Relaxed structures from a DFT study of these cases:
- an O vacancy with added 2 H near the interface of amorphous HfO2 on amorphous InGaZn4O7
- an O vacancy near the interface of amorphous HfO2 on amorphous InGaZn4O7

They can include metastable forms and reference structures, such as a clean host or a free molecule. Learned potentials proposed many of the starting structures, and made any amorphous part.

A periodic cell (Ga11H2Hf40In11O156Zn44, charge +2), relaxed in r2SCAN:
264
Lattice="11 0 0 0 11 0 0 0 26.5684" pbc="T T T"
O 4.411 8.625 0.112
O 2.972 6.482 0.64
O 10.966 7.124 0.55
In 1.503 2.519 0.86
O 6.796 8.99 0.91
O 9.742 9.503 0.888
Zn 7.338 7.122 1.101
Zn 0.185 10.791 1.058
O 6.188 5.556 1.321
Zn 5.9 1.816 1.447
Zn 2.87 8.384 1.391
O 1.319 4.486 1.487
O 1.873 9.97 1.543
O 5.181 10.996 1.527
In 8.013 10.538 1.565
Zn 4.422 6.001 1.941
O 10.875 1.583 2.033
Zn 3.346 0.063 2.183
Zn 10.184 7.927 2.178
O 7.802 1.456 2.309
O 2.641 1.862 2.501
Zn 5.562 9.186 2.485
O 5.401 3.259 2.616
O 8.907 4.129 2.678
Zn 6.934 4.375 2.699
Ga 9.309 2.365 2.766
O 8.436 7.246 2.779
O 4.278 7.824 2.821
Zn 1.477 5.181 3.24
O 3.454 5.454 3.628
O 7.074 9.972 3.595
Zn 0.99 1.829 3.724
O 0.116 6.512 3.669
In 3.734 3.227 3.761
O 10.248 9.172 3.956
O 4.029 10.556 4.036
In 9.062 5.695 4.121
Zn 5.82 0.234 4.415
Zn 8.191 8.617 4.367
O 9.941 1.868 4.519
O 1.718 3.521 4.469
Ga 3.703 7.125 4.501
O 7.106 4.87 4.645
O 2.216 8.337 4.612
Zn 10.081 10.937 4.73
Ga 0.417 7.954 4.785
O 1.288 0.296 5.098
O 5.038 2.049 5.053
Ga 2.751 10.033 5.178
Zn 6.355 3.363 5.471
O 8.274 7.196 5.669
O 5.051 7.391 5.714
Zn 1.013 4.651 5.949
O 10.023 4.931 5.879
Zn 9.534 3.04 6.099
Zn 6.528 6.147 6.089
O 8.932 10.489 6.235
O 2.272 6.035 6.407
O 6.022 10.862 6.453
Ga 1.201 1.331 6.645
O 0.087 7.929 6.593
Zn 5.361 8.995 6.745
Zn 4.667 1.314 6.786
O 7.76 2.426 6.834
O 5.327 4.5 6.877
O 3.322 9.52 6.902
Ga 7.672 0.522 7.037
O 0.416 2.94 6.961
In 9.459 6.553 7.316
O 2.861 1.15 7.444
Zn 10.221 9.545 7.362
Zn 3.693 5.29 7.458
Zn 1.966 7.613 7.59
O 0.245 0.2 7.756
O 7.595 5.556 7.986
In 6.558 3.679 8.415
O 6.35 8.377 8.36
O 5.218 2.038 8.537
Ga 2.684 10.449 8.47
Zn 0.587 3.852 8.72
O 10.638 5.527 8.745
O 9.438 8.37 8.765
O 7.675 0.294 8.916
O 3.547 6.881 8.864
O 1.552 9.032 8.918
O 2.54 4.112 8.955
Zn 3.328 2.361 9.227
Ga 0.317 0.863 9.468
Zn 4.631 8.37 9.468
Zn 5.737 0.579 9.648
In 6.701 6.458 9.632
O 4.218 10.271 9.649
O 10.521 2.484 9.786
In 7.742 9.29 9.758
O 2.085 0.788 9.884
Zn 8.675 1.626 10.088
O 5.339 4.869 10.057
In 10.971 8.912 10.317
O 7.376 3.095 10.387
In 3.273 5.503 10.438
O 10.149 10.847 10.404
Ga 10.25 5.901 10.471
O 8.41 6.129 10.898
O 6.063 8.024 10.875
O 4.053 2.094 11.12
O 0.501 7.085 11.116
O 6.611 0.103 11.371
Zn 5.568 3.364 11.389
O 8.863 8.906 11.495
H 7.142 0.891 11.584
Zn 8.377 4.275 11.635
In 3.314 10.984 11.555
O 10.398 4.494 11.683
Zn 10.723 2.591 11.822
O 1.622 9.759 11.946
O 2.234 4.632 12.088
O 3.72 6.831 12.117
O 8.987 1.577 12.247
Zn 2.073 7.912 12.191
Zn 9.372 10.636 12.247
Zn 2.647 2.742 12.284
H 4.603 9.444 12.259
Zn 8.282 7.402 12.557
Ga 5.134 7.948 12.612
O 1.038 1.729 12.896
Zn 0.505 5.457 13.065
O 5.133 4.035 13.182
Zn 6.088 10.852 13.296
O 6.533 7.035 13.434
O 4.197 0.482 13.451
O 8.189 4.12 13.545
Zn 3.497 5.16 13.558
Zn 1 10.786 13.697
O 9.564 6.639 13.843
O 1.384 7.111 13.794
O 6.59 1.72 13.884
Ga 8.325 2.302 13.915
O 10.171 9.934 13.864
Zn 6.485 5.09 13.992
O 2.984 2.931 14.258
O 7.117 9.606 14.291
Zn 10.731 8.097 14.371
O 10.928 4.211 14.581
O 4.487 8.282 14.62
Hf 4.851 2.298 14.745
O 2.126 9.68 14.905
Hf 1.14 2.638 14.972
Zn 4.003 10.247 15.027
O 9.385 1.512 15.185
Hf 9.279 5.223 15.314
O 3.1 5.697 15.384
Hf 8.745 10.306 15.391
Hf 2.551 7.66 15.451
Hf 6.509 7.847 15.537
O 0.986 0.812 15.569
O 7.271 5.887 15.614
O 5.106 3.797 16.039
O 4.726 0.778 16.121
O 8.449 8.332 16.095
O 8.192 3.717 16.189
O 0.651 7.873 16.187
O 7.533 0.482 16.514
O 10.25 9.944 16.632
O 1.871 3.295 16.734
Hf 1.294 10.266 16.9
O 5.362 6.627 16.974
O 5.828 9.161 16.959
O 9.788 5.996 17.075
Hf 3.379 4.663 17.151
O 2.939 8.841 17.151
Hf 8.737 2.06 17.254
Hf 6.634 4.738 17.389
Hf 10.112 7.977 17.511
Hf 5.873 0.118 17.71
O 1.957 0.708 18.065
O 10.258 3.506 18.055
O 2.948 6.302 18.249
Hf 4.48 7.967 18.195
O 10.201 1.01 18.27
O 7.274 2.93 18.347
Hf 0.923 2.317 18.502
O 4.903 4.327 18.49
O 7.7 5.856 18.723
O 0.378 9.338 18.672
O 8.743 8.7 18.9
O 7.548 0.382 18.977
O 4.777 9.912 18.995
O 2.333 3.861 19.135
O 5.119 1.531 19.211
Hf 9.587 5.123 19.175
O 0.192 6.742 19.198
Hf 9.375 10.625 19.586
O 5.636 7.434 19.822
Hf 4.203 3.279 20.088
Hf 1.806 5.701 20.07
Hf 7.67 7.708 20.293
Hf 7.235 2.044 20.355
O 8.669 3.675 20.403
Hf 1.127 8.874 20.439
O 0.66 2.038 20.498
Hf 4.388 0.025 20.578
O 2.746 7.589 20.584
O 2.422 10.39 20.581
O 10.967 4.684 20.736
O 9.014 1.164 20.844
O 8.984 6.422 20.933
O 5.902 3.471 21.103
O 10.892 10.408 21.061
O 3.361 1.732 21.184
O 3.533 4.996 21.178
O 8.367 9.544 21.274
O 6.195 0.548 21.43
Hf 10.047 2.78 21.572
Hf 4.698 7.412 21.672
Hf 1.606 0.798 21.867
O 4.721 9.478 21.891
O 10.968 8.009 22.042
O 6.719 8.01 22.152
O 1.399 5.959 22.303
Hf 10.203 5.926 22.483
O 5.733 5.914 22.63
O 7.829 2.557 22.657
Hf 6.612 10.056 22.718
O 1.701 3.226 22.927
Hf 9.906 9.898 22.857
O 10.85 1.183 22.958
Hf 6.532 4.103 22.985
O 1.628 9.737 22.986
Hf 2.917 4.666 23.128
O 10.292 3.976 23.213
O 8.264 5.511 23.44
O 3.566 7.327 23.352
Hf 1.535 7.72 23.471
O 4.608 3.506 23.631
O 8.296 10.913 23.552
O 2.408 1.002 23.786
O 8.849 8.289 23.776
Hf 7.117 7.106 24.099
O 5.726 0.621 24.235
Hf 0.52 2.492 24.517
O 10.95 6.74 24.47
O 6.069 8.918 24.497
Hf 7.755 1.53 24.649
O 10.79 9.698 24.744
O 2.444 5.703 24.833
Hf 4.075 1.907 24.869
Zn 9.129 4.172 24.911
O 7.181 3.596 24.974
Hf 1.855 10.451 24.994
O 9.542 2.116 25.116
O 5.611 6.128 25.248
O 2.15 8.435 25.289
Hf 3.92 7.171 25.451
O 2.389 2.946 25.579
Hf 9.86 8.117 25.646
O 10.972 4.133 25.75
O 3.667 0.05 25.787
O 8.196 7.024 25.91
O 0.832 0.895 26.057
Hf 5.566 10.206 26.059
O 7.295 0.405 26.307
Zn 5.918 4.418 26.27
O 5.108 2.629 26.402
Hf 1.104 5.647 26.413

A periodic cell (Ga11H2Hf40In11O156Zn44), relaxed in r2SCAN:
264
Lattice="11 0 0 0 11 0 0 0 26.5684" pbc="T T T"
O 4.4 8.605 0.086
O 2.958 6.45 0.62
O 10.954 7.122 0.568
In 1.455 2.554 0.829
O 6.753 8.952 0.912
O 9.689 9.49 0.909
Zn 0.085 10.821 1.025
Zn 7.314 7.092 1.106
O 1.866 9.988 1.181
O 6.143 5.54 1.319
Zn 2.846 8.364 1.385
Zn 5.874 1.781 1.455
O 1.276 4.505 1.452
O 5.165 10.961 1.516
In 7.949 10.489 1.623
O 10.816 1.585 2.003
Zn 4.386 5.985 1.967
Zn 3.291 0.049 2.059
Zn 10.109 7.903 2.189
O 7.753 1.428 2.321
O 2.586 1.835 2.437
Zn 5.492 9.107 2.491
O 5.339 3.232 2.584
O 8.847 4.113 2.649
Zn 6.871 4.341 2.696
Ga 9.252 2.353 2.768
O 8.367 7.241 2.78
O 4.163 7.789 2.83
Zn 1.408 5.167 3.212
O 3.395 5.396 3.586
O 0.039 6.482 3.639
O 6.968 9.931 3.58
Zn 0.938 1.804 3.687
In 3.672 3.19 3.733
O 10.194 9.159 3.915
O 3.881 10.556 3.94
In 8.973 5.687 4.105
Zn 5.672 0.188 4.375
O 1.65 3.499 4.399
O 9.892 1.851 4.503
O 2.109 8.327 4.5
Zn 8.127 8.69 4.497
O 7.029 4.838 4.617
Ga 3.536 7.02 4.578
Zn 10.053 10.925 4.72
Ga 0.334 7.926 4.757
O 1.2 0.271 5.038
O 4.94 2.033 5.033
Ga 2.658 9.997 5.131
Zn 6.293 3.325 5.474
O 8.198 7.153 5.656
O 4.97 7.369 5.665
O 9.98 4.903 5.827
Zn 0.978 4.647 5.887
O 8.732 10.329 6.036
Zn 9.484 3.014 6.104
Zn 6.435 6.122 6.058
O 2.302 6.058 6.208
O 5.863 10.798 6.364
Ga 1.111 1.297 6.606
O 0.009 7.899 6.559
O 7.683 2.358 6.722
Zn 4.576 1.285 6.778
Zn 5.2 8.932 6.81
Ga 7.548 0.44 6.911
O 0.408 2.955 6.894
O 5.29 4.492 6.865
O 3.141 9.43 6.853
In 9.403 6.491 7.281
Zn 10.05 9.512 7.278
O 2.761 1.074 7.387
Zn 3.639 5.283 7.442
Zn 1.928 7.655 7.521
O 10.904 0.279 7.572
O 7.611 5.425 7.946
O 6.227 8.249 8.333
In 6.512 3.611 8.414
O 5.109 2.033 8.515
Ga 2.582 10.412 8.503
O 7.503 0.215 8.727
Zn 0.621 3.836 8.676
O 10.666 5.529 8.672
O 3.415 6.853 8.743
O 9.207 8.332 8.652
O 1.337 9.056 8.844
O 2.557 4.111 8.933
Zn 3.188 2.276 9.248
Ga 0.051 0.894 9.312
In 6.758 6.435 9.539
O 4.196 10.19 9.456
Zn 5.65 0.52 9.58
Zn 4.534 8.267 9.567
O 1.841 0.729 9.768
O 10.589 2.589 9.765
In 7.563 9.35 9.81
O 5.334 4.911 10.041
In 10.677 8.803 10.143
O 9.839 10.887 10.225
O 7.34 3.074 10.42
In 3.274 5.542 10.412
Ga 10.301 5.804 10.424
Zn 8.2 1.284 10.481
O 8.457 6.044 10.847
O 6.197 7.958 10.839
O 0.505 7.057 10.998
O 4.017 2.144 11.098
O 6.757 0.029 11.157
H 1.296 10.411 11.291
Zn 5.549 3.374 11.352
O 8.886 8.853 11.469
Zn 8.449 4.199 11.607
O 3.712 7.338 11.595
Zn 10.778 2.56 11.705
O 10.503 4.498 11.719
In 3.538 10.944 11.722
O 0.822 9.751 11.834
Zn 1.983 8.107 11.955
O 2.428 4.716 12.189
Zn 9.543 10.564 12.212
O 9.146 1.559 12.333
Zn 2.642 2.717 12.294
Zn 8.304 7.326 12.479
Ga 5.229 7.991 12.516
H 5.184 9.55 12.502
O 1.022 1.835 12.991
Zn 0.635 5.523 13.013
Zn 6.419 10.924 13.081
O 5.257 3.978 13.218
O 6.545 7.012 13.409
O 4.55 0.579 13.591
O 8.323 4.157 13.556
O 1.468 7.262 13.637
Zn 3.574 4.864 13.802
O 9.596 6.708 13.841
Zn 1.007 10.934 13.796
Ga 8.515 2.338 13.935
O 6.817 1.718 14.043
Zn 6.592 5.086 13.984
O 10.198 10.018 13.957
O 3.073 2.905 14.305
Zn 10.775 8.159 14.307
O 7.2 9.634 14.35
O 0.067 4.352 14.628
O 4.543 8.276 14.636
Hf 5.024 2.249 14.776
O 2.225 9.799 14.86
Hf 1.189 2.704 15.018
Zn 4.17 10.27 14.994
O 9.552 1.65 15.286
Hf 9.362 5.291 15.301
Hf 2.607 7.728 15.306
O 3.101 5.749 15.436
Hf 6.578 7.886 15.499
Hf 8.799 10.315 15.467
O 7.338 5.942 15.605
O 1.064 0.888 15.67
O 5.154 3.862 16.063
O 0.707 7.904 16.104
O 4.803 0.825 16.232
O 8.264 3.813 16.239
O 8.521 8.365 16.154
O 7.648 0.521 16.606
O 10.345 9.978 16.695
O 1.953 3.338 16.784
Hf 1.399 10.273 16.905
O 5.417 6.609 16.991
O 5.898 9.163 16.967
O 9.858 6.024 17.093
O 3.007 8.812 17.079
Hf 3.451 4.704 17.204
Hf 8.842 2.138 17.257
Hf 6.682 4.764 17.38
Hf 10.225 7.992 17.511
Hf 5.938 0.115 17.749
O 2.029 0.691 18.128
O 10.343 3.532 18.077
Hf 4.526 7.966 18.165
O 10.233 1.035 18.334
O 7.323 2.914 18.355
O 3.028 6.311 18.367
Hf 0.99 2.305 18.524
O 4.966 4.324 18.535
O 0.567 9.272 18.643
O 7.75 5.885 18.745
O 8.87 8.683 18.946
O 4.774 9.914 18.991
O 7.538 0.311 19.084
O 2.384 3.851 19.186
Hf 9.64 5.142 19.184
O 0.242 6.723 19.227
O 5.167 1.531 19.257
Hf 9.385 10.642 19.617
O 5.663 7.448 19.826
Hf 4.248 3.264 20.11
Hf 1.845 5.685 20.121
Hf 7.713 7.689 20.28
Hf 7.265 2.044 20.372
O 8.713 3.67 20.409
O 0.706 2.018 20.513
Hf 1.161 8.863 20.462
Hf 4.426 0.011 20.601
O 2.744 7.568 20.711
O 2.465 10.366 20.669
O 0.001 4.672 20.752
O 9.04 1.169 20.878
O 9.013 6.407 20.957
O 5.943 3.473 21.127
O 10.916 10.384 21.062
O 3.407 1.713 21.225
O 3.567 4.969 21.235
O 8.395 9.54 21.303
O 6.221 0.548 21.469
Hf 10.097 2.781 21.569
Hf 4.738 7.387 21.684
Hf 1.639 0.795 21.916
O 4.782 9.453 21.89
O 0 7.97 22.052
O 6.769 7.975 22.148
O 1.421 5.899 22.341
Hf 10.218 5.92 22.516
O 7.841 2.546 22.684
O 5.77 5.9 22.65
Hf 6.681 10.026 22.702
O 1.695 3.126 22.88
Hf 9.974 9.88 22.894
O 10.852 1.154 22.963
Hf 6.55 4.082 23.018
Hf 2.902 4.573 23.148
O 1.553 9.722 23.063
O 10.315 3.958 23.222
O 3.627 7.372 23.385
O 8.293 5.485 23.471
Hf 1.59 7.687 23.463
O 4.623 3.473 23.634
O 8.341 10.891 23.575
O 2.398 0.941 23.849
O 8.9 8.253 23.775
Hf 7.141 7.09 24.104
O 5.75 0.61 24.249
Hf 0.517 2.453 24.517
O 10.981 6.728 24.491
O 6.135 8.911 24.491
Hf 7.761 1.495 24.664
O 2.465 5.681 24.805
O 10.758 9.735 24.836
Hf 4.085 1.868 24.871
Zn 9.14 4.143 24.924
O 7.189 3.57 25.004
O 9.546 2.103 25.132
Hf 1.852 10.403 25.123
O 5.636 6.103 25.248
O 2.123 8.365 25.305
O 2.4 2.954 25.536
Hf 3.938 7.129 25.458
O 10.99 4.117 25.742
Hf 9.863 8.113 25.671
O 3.699 0.034 25.799
O 8.197 7.022 25.923
O 0.814 0.932 26.062
Hf 5.589 10.177 26.057
O 7.313 0.367 26.323
Zn 5.911 4.389 26.287
O 5.102 2.602 26.402
Hf 1.098 5.673 26.377

A periodic cell (Ga11H2Hf40In11O156Zn44), relaxed in r2SCAN:
264
Lattice="11 0 0 0 11 0 0 0 26.5684" pbc="T T T"
O 4.41 8.606 0.1
O 2.967 6.453 0.637
O 10.957 7.121 0.554
In 1.456 2.542 0.834
O 6.769 8.956 0.912
O 9.706 9.494 0.879
Zn 0.114 10.809 1.034
Zn 7.327 7.094 1.105
O 1.887 9.988 1.229
O 6.158 5.54 1.317
Zn 5.891 1.788 1.448
Zn 2.866 8.364 1.406
O 1.274 4.495 1.462
O 5.183 10.968 1.505
In 7.971 10.492 1.612
O 10.821 1.581 2.002
Zn 4.403 5.981 1.974
Zn 3.318 0.06 2.065
Zn 10.12 7.905 2.177
O 7.764 1.429 2.32
O 2.599 1.839 2.447
Zn 5.515 9.117 2.498
O 5.342 3.239 2.574
O 8.855 4.113 2.657
Zn 6.881 4.342 2.701
Ga 9.262 2.353 2.776
O 8.386 7.241 2.769
O 4.199 7.785 2.845
Zn 1.428 5.166 3.217
O 3.41 5.397 3.599
O 0.06 6.485 3.632
O 7.002 9.938 3.576
Zn 0.946 1.819 3.679
In 3.693 3.186 3.749
O 10.214 9.168 3.896
O 3.943 10.551 3.932
In 8.982 5.702 4.104
Zn 5.736 0.216 4.37
O 1.671 3.501 4.415
O 9.911 1.857 4.508
O 2.128 8.333 4.49
Zn 8.166 8.728 4.529
O 7.041 4.837 4.625
Ga 3.557 7.027 4.58
Ga 0.348 7.934 4.743
Zn 10.079 10.925 4.74
O 1.22 0.273 5.015
O 4.98 2.019 5.03
Ga 2.686 10.011 5.09
Zn 6.324 3.315 5.481
O 8.2 7.168 5.651
O 4.985 7.343 5.692
O 9.983 4.928 5.828
Zn 0.979 4.674 5.886
Zn 9.489 3.04 6.101
Zn 6.46 6.101 6.08
O 8.785 10.316 6.064
O 2.312 6.082 6.222
O 5.963 10.802 6.368
O 0.014 7.891 6.54
Ga 1.127 1.338 6.561
O 7.706 2.375 6.736
Zn 5.293 8.957 6.713
Zn 4.662 1.249 6.788
O 3.214 9.449 6.802
O 0.414 2.978 6.879
O 5.269 4.453 6.865
Ga 7.63 0.453 6.977
O 2.797 1.098 7.298
In 9.392 6.532 7.292
Zn 3.651 5.308 7.439
Zn 10.114 9.512 7.35
Zn 1.897 7.636 7.525
O 10.948 0.308 7.554
O 7.562 5.473 7.926
O 6.275 8.327 8.305
Ga 2.561 10.429 8.347
In 6.49 3.611 8.425
O 5.167 1.948 8.531
Zn 0.587 3.837 8.668
O 10.601 5.498 8.667
O 9.279 8.329 8.717
O 1.301 9.105 8.74
O 7.789 0.249 8.774
O 3.393 6.886 8.81
O 2.534 4.144 8.856
Zn 3.232 2.354 9.134
Ga 0.042 0.904 9.295
Zn 4.569 8.332 9.405
O 4.005 10.181 9.548
In 6.746 6.464 9.552
O 1.876 0.816 9.654
O 10.56 2.587 9.745
In 7.56 9.393 9.785
O 5.308 4.941 9.977
Zn 5.261 0.71 10.065
In 10.796 8.827 10.257
O 10.052 10.838 10.349
Zn 8.095 1.322 10.442
O 7.311 3.137 10.425
In 3.234 5.483 10.408
Ga 10.248 5.796 10.416
O 6.009 7.957 10.801
O 8.415 6.078 10.868
O 4.117 2.257 10.987
O 0.542 6.964 10.951
O 6.691 0.004 11.143
Zn 5.561 3.519 11.39
In 2.755 10.815 11.386
O 8.826 8.875 11.467
Zn 8.399 4.229 11.642
Zn 10.727 2.535 11.688
O 10.406 4.474 11.711
O 1.125 9.505 11.886
O 2.297 4.546 12.112
O 3.691 6.848 12.078
Zn 1.982 7.806 12.09
Zn 9.457 10.595 12.215
O 9.041 1.567 12.278
Zn 2.703 2.585 12.258
Zn 8.295 7.362 12.509
Ga 5.153 7.937 12.546
H 4.888 9.47 12.48
O 0.977 1.795 12.938
Zn 0.575 5.364 13.036
Zn 6.293 10.841 13.034
O 5.186 4.083 13.223
H 3.804 0.242 13.278
O 6.551 7.045 13.418
O 8.26 4.142 13.588
Zn 3.535 5.141 13.566
Zn 1.037 10.788 13.706
O 1.365 7.069 13.776
O 4.544 0.353 13.917
O 6.666 1.725 13.919
Ga 8.389 2.309 13.894
O 9.537 6.683 13.881
O 10.171 9.986 13.906
Zn 6.553 5.113 14.019
O 3.094 2.783 14.246
Zn 10.741 8.135 14.285
O 7.15 9.626 14.292
O 0.007 4.251 14.647
O 4.465 8.098 14.683
Hf 4.981 2.328 14.845
Hf 1.209 2.636 14.94
O 2.243 9.731 14.915
O 9.393 1.563 15.237
Hf 9.336 5.252 15.325
O 3.077 5.666 15.412
Hf 2.543 7.647 15.39
Zn 4.228 10.082 15.4
Hf 8.724 10.367 15.387
Hf 6.511 7.87 15.477
O 0.982 0.834 15.581
O 7.32 5.935 15.63
O 5.175 3.931 16.064
O 0.628 7.98 16.148
O 8.403 8.408 16.174
O 8.239 3.791 16.269
O 4.778 1.047 16.385
O 7.558 0.53 16.567
O 10.224 10.016 16.644
O 1.946 3.266 16.74
O 5.648 9.314 16.765
Hf 1.289 10.255 16.854
O 9.844 6.048 17.107
O 5.494 6.705 17.059
Hf 3.424 4.638 17.169
O 2.92 8.803 17.162
Hf 8.783 2.101 17.278
Hf 6.683 4.783 17.425
Hf 10.065 8.055 17.464
Hf 5.925 0.194 17.774
O 1.988 0.66 18.057
O 10.335 3.538 18.077
Hf 4.477 7.966 18.202
O 10.237 1.05 18.304
O 3.019 6.284 18.282
O 7.315 2.947 18.394
Hf 0.99 2.291 18.484
O 4.952 4.317 18.529
O 0.335 9.377 18.662
O 7.764 5.89 18.788
O 8.746 8.713 18.928
O 7.61 0.405 19.034
O 4.884 9.883 19.016
O 2.397 3.834 19.147
Hf 9.66 5.139 19.197
O 5.166 1.524 19.286
O 0.305 6.813 19.303
Hf 9.432 10.633 19.6
O 5.659 7.424 19.833
Hf 4.252 3.249 20.114
Hf 1.88 5.68 20.091
Hf 7.702 7.67 20.294
Hf 7.3 2.047 20.416
O 8.749 3.676 20.433
Hf 1.118 8.789 20.384
O 0.762 1.986 20.488
O 2.796 7.571 20.604
O 2.465 10.308 20.585
Hf 4.427 10.978 20.606
O 0.054 4.659 20.715
O 9.094 1.166 20.881
O 9.056 6.42 20.957
O 5.947 3.48 21.121
O 10.954 10.363 21.07
O 3.412 1.674 21.237
O 3.581 4.977 21.207
O 8.421 9.538 21.303
O 6.243 0.513 21.445
Hf 10.18 2.771 21.538
Hf 4.736 7.394 21.682
Hf 1.657 0.712 21.889
O 4.763 9.453 21.924
O 0.014 8.005 22.061
O 6.764 7.988 22.148
O 1.436 5.943 22.318
Hf 10.242 5.917 22.516
O 5.774 5.905 22.64
O 7.793 2.514 22.676
Hf 6.674 10.031 22.724
O 10.886 1.16 22.934
O 1.723 3.205 22.906
Hf 9.946 9.883 22.862
Hf 6.558 4.087 23.017
Hf 2.938 4.638 23.143
O 1.681 9.735 23.059
O 10.324 3.957 23.191
O 3.607 7.319 23.372
O 8.301 5.486 23.46
Hf 1.583 7.718 23.474
O 4.634 3.488 23.636
O 8.338 10.891 23.579
O 2.376 0.985 23.844
O 8.886 8.26 23.772
Hf 7.143 7.085 24.103
O 5.758 0.593 24.236
Hf 0.56 2.448 24.497
O 10.977 6.723 24.477
O 6.119 8.895 24.499
Hf 7.768 1.506 24.662
O 2.467 5.676 24.832
O 10.801 9.695 24.772
Hf 4.09 1.882 24.862
Zn 9.167 4.135 24.907
O 7.215 3.58 25
O 9.568 2.098 25.088
Hf 1.875 10.413 25.104
O 5.632 6.098 25.243
O 2.144 8.372 25.313
Hf 3.938 7.133 25.468
O 2.423 2.936 25.572
O 0.01 4.107 25.729
Hf 9.866 8.114 25.656
O 3.71 0.037 25.783
O 8.202 7.019 25.916
O 0.819 0.914 26.056
Hf 5.598 10.178 26.059
O 7.324 0.369 26.316
Zn 5.929 4.392 26.284
O 5.139 2.596 26.381
Hf 1.104 5.662 26.391
